Relaxed surfaces of SLa2Ni2 (R-3m)

Miller indices refer to the conventional cell with roughly a = 4.1 Å, c = 23.4 Å. A slab's termination, or an adsorbate's site, needn't be the most stable one. Unless it was free, the lattice is the bulk crystal's, which may come from another functional.

A (01-15) slab (16 La, 16 Ni and 8 S atoms), relaxed in r2SCAN:
40
Lattice="4.0465 0 0 0 19.499 0 0 0 24.9446" pbc="T T F"
Ni 2.023 9.675 8.147
Ni 0 19.424 8.147
La 2.023 1.998 8.166
S 0 4.21 8.17
La 0 11.747 8.166
S 2.023 13.96 8.17
La 2.023 6.504 8.495
La 0 16.253 8.495
Ni 0 8.689 8.758
Ni 2.023 18.439 8.758
Ni 0 7.332 10.622
Ni 2.023 17.082 10.622
La 2.023 9.625 10.863
La 0 19.375 10.863
S 2.023 2.126 11.03
S 0 11.875 11.03
La 0 4.354 11.242
La 2.023 14.104 11.242
Ni 2.023 6.542 11.468
Ni 0 16.291 11.468
Ni 2.023 5.307 13.477
Ni 0 15.057 13.477
La 0 7.495 13.703
La 2.023 17.244 13.703
S 2.023 9.723 13.915
S 0 19.473 13.915
La 2.023 2.224 14.081
La 0 11.973 14.081
Ni 0 4.517 14.323
Ni 2.023 14.266 14.323
Ni 0 3.159 16.187
Ni 2.023 12.909 16.187
La 2.023 5.345 16.449
La 0 15.094 16.449
La 0 0.102 16.779
Ni 2.023 2.174 16.798
S 0 7.638 16.774
La 2.023 9.851 16.779
Ni 0 11.924 16.798
S 2.023 17.388 16.774

A (0001) slab (8 La, 8 Ni and 4 S atoms), relaxed in r2SCAN:
20
Lattice="4.0465 0 0 0 7.0087 0 0 0 31.2528" pbc="T T F"
S 0 6.971 8.157
La 2.023 1.064 9.726
La 0 4.757 9.871
Ni 0 2.331 11.708
Ni 2.023 3.484 11.652
Ni 2.023 5.833 11.691
Ni 0 0.01 11.869
La 0 4.666 13.748
La 2.023 1.17 13.758
S 0 2.337 15.626
S 2.023 5.842 15.627
La 0 0.007 17.507
La 2.023 3.504 17.494
Ni 0 4.663 19.384
Ni 0 2.342 19.545
Ni 2.023 1.188 19.601
Ni 2.023 5.849 19.563
La 0 6.923 21.383
La 2.023 3.608 21.526
S 0 4.709 23.097

A (01-18) slab (20 La, 20 Ni and 10 S atoms, net moment 1.4 μB), relaxed in r2SCAN:
50
Lattice="4.0465 0 0 0 24.3531 0 0 0 26.8733" pbc="T T F"
S 0 0.545 7.985
La 2.023 2.366 8.539
La 2.023 14.735 8.562
Ni 2.023 5.429 9.046
Ni 2.023 17.677 8.974
Ni 0 16.494 9.205
La 0 19.596 9.41
Ni 0 4.392 9.534
La 0 7.397 9.525
S 2.023 9.507 9.987
S 2.023 21.635 10.071
La 0 23.821 10.606
La 0 11.624 10.737
Ni 0 14.619 10.654
Ni 0 2.583 10.988
Ni 2.023 13.664 11.374
Ni 2.023 1.561 11.531
La 2.023 16.843 11.578
La 2.023 4.743 11.699
S 0 18.995 12.234
S 0 6.904 12.369
La 2.023 21.131 13.023
La 2.023 9.04 13.051
Ni 2.023 12.021 13.054
Ni 2.023 24.184 13.093
Ni 0 11.062 13.819
La 0 14.042 13.823
Ni 0 23.252 13.781
La 0 1.952 13.85
S 2.023 16.179 14.504
S 2.023 4.088 14.639
La 0 18.34 15.174
La 0 6.239 15.295
Ni 0 21.522 15.342
Ni 0 9.418 15.5
Ni 2.023 20.5 15.885
La 2.023 11.459 16.136
Ni 2.023 8.464 16.219
La 2.023 23.614 16.268
S 0 1.448 16.802
S 0 13.575 16.887
La 2.023 15.685 17.348
Ni 2.023 18.691 17.339
La 2.023 3.486 17.464
Ni 2.023 6.589 17.668
Ni 0 17.654 17.827
Ni 0 5.405 17.9
La 0 8.347 18.312
La 0 20.717 18.334
S 2.023 22.537 18.889

A (10-17) slab (20 La, 20 Ni and 10 S atoms), relaxed in r2SCAN:
50
Lattice="4.0465 0 0 0 22.6098 0 0 0 26.1847" pbc="T T F"
Ni 0 3.862 8.165
La 0 7.044 8.201
Ni 2.023 15.167 8.165
La 2.023 18.349 8.201
S 0 10.108 8.281
S 2.023 21.413 8.281
La 2.023 1.733 8.568
La 0 13.038 8.568
Ni 2.023 4.869 8.713
Ni 0 16.174 8.713
Ni 2.023 6.643 10.214
Ni 0 17.948 10.214
La 2.023 9.678 10.378
La 0 20.983 10.378
S 0 1.341 10.668
S 2.023 12.646 10.668
La 0 4.325 10.898
La 2.023 15.63 10.898
Ni 0 7.452 11.09
Ni 2.023 18.757 11.09
Ni 0 9.167 12.667
Ni 2.023 20.472 12.667
La 2.023 0.898 12.876
La 0 12.203 12.876
S 2.023 3.903 13.092
S 0 15.208 13.092
La 2.023 6.909 13.309
La 0 18.214 13.309
Ni 2.023 9.944 13.517
Ni 0 21.249 13.517
Ni 0 0.354 15.095
Ni 2.023 11.659 15.095
La 0 3.482 15.286
La 2.023 14.787 15.286
S 0 6.466 15.516
S 2.023 17.771 15.516
La 0 9.433 15.806
La 2.023 20.738 15.806
Ni 2.023 1.163 15.971
Ni 0 12.468 15.971
Ni 2.023 2.937 17.472
Ni 0 14.242 17.472
La 2.023 6.073 17.616
La 0 17.378 17.616
S 2.023 9.003 17.903
S 0 20.308 17.903
La 0 0.762 17.984
Ni 0 3.945 18.019
La 2.023 12.067 17.984
Ni 2.023 15.249 18.019
